Relaxed crystal structures

MgNi2Sn2 (Cmcm), relaxed in r2SCAN:
{"group": "Cmcm", "cell": {"a": 6.698, "b": 5.857, "c": 9.836}, "sites": [["Mg", "4c", 0, 0.1584, 0.25], ["Ni", "8e", 0.1893, 0, 0], ["Sn", "8f", 0, 0.3213, 0.6048]]}

MgNi2Ge2 (Cmcm), relaxed in r2SCAN:
{"group": "Cmcm", "cell": {"a": 6.473, "b": 5.247, "c": 9.011}, "sites": [["Mg", "4c", 0, 0.1998, 0.25], ["Ni", "8e", 0.2045, 0, 0], ["Ge", "8f", 0, 0.3108, 0.6074]]}
